Relaxed structures: C2/m Al2O3(100) on R-3 In6WO12(11-20)

3 cells of Al2O3(100) on 1 of In6WO12(11-20), with [011] along [1-10-1]; the film is strained by +2.8% and −2.3% in the plane and +0.1% along its normal. The learned potential PET-MAD placed the film on the substrate, for up to three pairs of terminations. DFT then relaxed up to 6 Å on each side of the interface, with the rest of the substrate held and the rest of the film rigid, and the same atoms of each slab alone.

The interface (48 Al, 24 In, 120 O and 4 W atoms), relaxed in r2SCAN+rVV10:
196
Lattice="6.2417 0 0 -1.9654 7.8605 0 0 0 56" pbc="T T F"
O 1.068 6.941 7.429
In 3.829 1.021 7.71
O 4.795 2.816 7.85
O 1.911 1.536 8.179
O 4.51 5.465 8.27
In -0.828 7.38 8.275
In 2.416 5.689 8.583
O 3.371 7.827 8.575
O 0.695 4.392 8.695
W -0.941 3.903 9.248
O 3.308 3.826 9.875
In 1.919 2.172 10.197
O 1.117 0.064 10.346
O -0.354 2.429 10.305
O 2.121 6.324 10.539
In 5.322 0.311 10.804
O -0.801 4.948 10.95
O 3.442 0.974 11.322
In 0.295 6.832 11.633
In 3.08 4.923 11.832
O 1.833 3.044 12.117
O 3.911 6.852 12.521
In -0.04 3.641 12.773
O 1.151 5.54 12.987
O 5.603 1.555 13.181
In 3.324 1.811 13.257
O 4.17 3.898 13.27
O 1.794 0.231 13.46
W 0 0 14.12
O 2.483 7.63 14.781
O 0.107 3.962 14.971
In 0.952 6.05 14.984
O -1.326 6.306 15.059
O 3.125 2.32 15.254
In 4.316 4.219 15.468
O 0.365 1.008 15.72
O 2.445 4.836 16.104
In 1.274 2.926 16.331
In 3.985 1.004 16.658
O 0.849 6.955 16.885
O 4.894 2.922 17.27
In -1.023 7.571 17.521
O 2.134 1.61 17.735
O 4.62 5.485 17.93
In 2.341 5.741 18.005
O 3.187 7.828 18.018
O 0.811 4.161 18.209
W -0.983 3.93 18.869
O 3.465 3.699 19.529
O 1.09 0.032 19.719
In 1.935 2.119 19.732
O -0.344 2.376 19.808
O 2.143 6.25 20.002
In 5.299 0.289 20.216
O -0.584 4.933 20.442
O 3.418 0.883 20.861
In 0.219 6.865 21.153
In 2.997 4.961 21.369
O 1.825 2.964 21.66
O 4.113 6.822 22.017
In -0.057 3.617 22.182
O 1.182 5.49 22.457
O 5.595 1.454 22.634
O 4.16 3.897 22.663
In 3.355 1.778 22.755
O 1.933 0.119 23.13
W 4.238 7.859 23.706
O 2.628 7.305 24.312
O 0.009 3.912 24.354
In 0.881 6.067 24.431
O 3.403 2.393 24.745
O -1.204 6.285 24.723
In 4.218 4.354 24.793
O 0.373 1.109 25.114
In 1.485 2.81 25.28
O 2.189 4.787 25.664
O 2.195 2.625 27.462
O 0.101 3.821 27.498
O 0.824 0.099 27.641
O 4.937 1.241 27.609
Al 1.965 4.725 27.552
O 3.772 5.395 27.58
O 1.579 6.582 27.567
Al 0.408 1.922 27.844
Al 3.367 7.249 27.782
Al 3.57 1.978 28.419
Al 5.065 4.599 28.459
Al 0.218 7.24 28.476
O 2.858 0.713 29.437
O 4.279 3.297 29.388
O -0.484 5.914 29.425
O 1.937 4.591 29.471
O 0.495 1.985 29.627
O 3.359 7.221 29.607
Al 1.213 3.333 30.488
Al 2.612 5.894 30.473
Al 6.004 0.676 30.552
Al 2.969 0.636 31.303
Al 4.386 3.261 31.292
O -0.141 4.034 31.319
Al -0.421 5.878 31.301
O 1.289 6.635 31.325
O 4.664 1.414 31.356
O 2.5 2.614 31.47
O 3.916 5.2 31.46
O -0.883 7.825 31.482
O 2.807 0.723 33.215
O 4.232 3.343 33.215
O -0.584 5.963 33.215
Al 0.913 0.065 33.383
O 0.627 1.918 33.374
Al 2.338 2.685 33.383
O 2.052 4.538 33.374
Al 3.764 5.305 33.383
O 3.478 7.159 33.374
Al 4.105 0.029 34.211
Al 5.531 2.65 34.211
Al 0.714 5.27 34.211
O 4.775 1.362 35.158
O 2.46 2.609 35.243
O -0.041 3.982 35.158
O 3.886 5.23 35.243
O 1.385 6.603 35.158
O -0.931 7.85 35.243
Al 1.707 1.321 36.19
Al 3.132 3.941 36.19
Al 4.558 6.562 36.19
Al 4.899 1.289 37.018
O 0.368 2.055 37.024
Al 0.083 3.909 37.018
O 1.793 4.675 37.024
Al 1.508 6.53 37.018
O 3.219 7.295 37.024
O 3.003 0.625 37.186
O 4.428 3.245 37.186
O -0.388 5.865 37.186
O 4.743 1.367 38.924
O -0.074 3.988 38.924
O 1.352 6.608 38.924
Al 2.849 0.709 39.092
O 2.563 2.563 39.084
Al 4.274 3.33 39.092
O 3.989 5.183 39.084
Al -0.542 5.95 39.092
O -0.828 7.803 39.084
Al 6.041 0.674 39.921
Al 1.225 3.294 39.921
Al 2.651 5.914 39.921
O 0.47 2.007 40.867
O 1.895 4.627 40.867
O 3.321 7.247 40.867
O 2.971 0.634 40.953
O 4.397 3.254 40.953
O -0.42 5.874 40.953
Al 3.643 1.966 41.9
Al 5.068 4.586 41.9
Al 0.252 7.206 41.9
O 0.879 0.079 42.734
Al 0.594 1.934 42.728
O 2.304 2.7 42.734
Al 2.019 4.554 42.728
O 3.73 5.32 42.734
Al 3.445 7.174 42.728
O 4.939 1.269 42.896
O 0.123 3.889 42.896
O 1.549 6.51 42.896
O 0.433 2.021 44.627
O 1.859 4.641 44.627
O 3.284 7.261 44.627
O 3.085 0.58 44.76
Al 4.789 1.351 44.822
O 4.51 3.2 44.76
Al -0.028 3.971 44.822
O -0.306 5.82 44.76
Al 1.398 6.591 44.822
Al 1.743 1.31 45.576
Al 3.168 3.93 45.576
Al 4.594 6.55 45.576
O 1 0.016 46.504
O 2.425 2.636 46.504
O 3.851 5.256 46.504
O 4.88 1.3 46.708
O 0.064 3.921 46.708
O 1.49 6.541 46.708
Al 4.15 0 47.693
Al 5.575 2.62 47.693
Al 0.759 5.24 47.693
Al 1.02 0.004 48.322
Al 2.445 2.624 48.322
Al 3.87 5.245 48.322
O 2.787 0.741 48.543
O 4.213 3.361 48.543
O -0.604 5.981 48.543
O 0.686 1.884 48.567
O 2.112 4.504 48.567
O 3.537 7.124 48.567

The strained slab of C2/m Al2O3(100) alone (48 Al and 72 O atoms), relaxed in r2SCAN+rVV10:
120
Lattice="6.2417 0 0 -1.9654 7.8605 0 0 0 34.56" pbc="T T F"
O 0.832 0.114 6.765
O 4.967 1.26 6.792
O 2.257 2.734 6.764
O 0.151 3.88 6.791
O 3.682 5.354 6.765
O 1.577 6.5 6.792
Al 0.495 1.995 7.008
Al 1.921 4.614 7.008
Al 3.346 7.235 7.007
Al 3.606 2 7.642
Al 5.032 4.62 7.643
Al 0.216 7.24 7.643
O 2.876 0.7 8.624
O 4.301 3.32 8.624
O -0.515 5.94 8.624
O 0.514 1.984 8.823
O 1.94 4.605 8.823
O 3.364 7.225 8.823
Al 6.013 0.691 9.751
Al 1.197 3.311 9.751
Al 2.622 5.931 9.751
Al 2.966 0.65 10.514
Al 4.393 3.27 10.514
Al -0.424 5.89 10.514
O 4.67 1.42 10.561
O -0.145 4.041 10.561
O 1.28 6.661 10.561
O 2.506 2.6 10.7
O 3.931 5.22 10.7
O -0.886 7.841 10.7
O 2.815 0.73 12.44
O 4.241 3.35 12.44
O -0.576 5.97 12.44
Al 0.922 0.072 12.608
O 0.636 1.925 12.6
Al 2.347 2.692 12.608
O 2.061 4.546 12.6
Al 3.772 5.312 12.608
O 3.486 7.166 12.6
Al 4.114 0.037 13.436
Al 5.54 2.657 13.436
Al 0.723 5.277 13.436
O 4.784 1.369 14.383
O -0.032 3.99 14.383
O 1.393 6.61 14.383
O 2.469 2.617 14.468
O 3.895 5.237 14.468
O -0.922 7.857 14.468
Al 1.716 1.328 15.415
Al 3.141 3.949 15.415
Al 4.566 6.569 15.415
Al 4.908 1.296 16.243
O 0.377 2.062 16.249
Al 0.092 3.916 16.243
O 1.802 4.682 16.249
Al 1.517 6.537 16.243
O 3.228 7.303 16.249
O 3.012 0.632 16.411
O 4.437 3.252 16.411
O -0.379 5.872 16.411
O 4.752 1.374 18.149
O -0.065 3.995 18.149
O 1.361 6.615 18.149
Al 2.858 0.717 18.317
O 2.572 2.57 18.309
Al 4.283 3.337 18.317
O 3.997 5.19 18.309
Al -0.533 5.957 18.317
O -0.819 7.81 18.309
Al 6.05 0.681 19.146
Al 1.234 3.301 19.146
Al 2.659 5.921 19.146
O 0.479 2.014 20.092
O 1.904 4.634 20.092
O 3.33 7.254 20.092
O 2.98 0.641 20.178
O 4.405 3.261 20.178
O -0.411 5.881 20.178
Al 3.652 1.973 21.125
Al 5.077 4.593 21.125
Al 0.261 7.213 21.125
O 0.887 0.086 21.959
Al 0.603 1.941 21.953
O 2.313 2.707 21.959
Al 2.028 4.561 21.953
O 3.738 5.327 21.959
Al 3.453 7.181 21.953
O 4.948 1.276 22.121
O 0.132 3.897 22.121
O 1.557 6.517 22.121
O 0.442 2.028 23.853
O 1.868 4.648 23.853
O 3.293 7.268 23.853
O 3.094 0.587 23.986
Al 4.798 1.358 24.047
O 4.519 3.207 23.986
Al -0.019 3.978 24.047
O -0.297 5.827 23.986
Al 1.407 6.598 24.047
Al 1.752 1.317 24.801
Al 3.177 3.937 24.801
Al -1.639 6.557 24.801
O 1.009 0.023 25.729
O 2.434 2.643 25.729
O 3.86 5.263 25.729
O 4.889 1.307 25.933
O 0.073 3.928 25.933
O 1.499 6.548 25.933
Al 4.159 0.007 26.918
Al -0.657 2.627 26.918
Al 0.768 5.247 26.918
Al 1.028 0.011 27.547
Al 2.454 2.632 27.547
Al 3.879 5.252 27.547
O 2.796 0.748 27.768
O 0.695 1.891 27.793
O 4.222 3.368 27.768
O 2.12 4.511 27.793
O -0.595 5.988 27.768
O 3.546 7.131 27.793
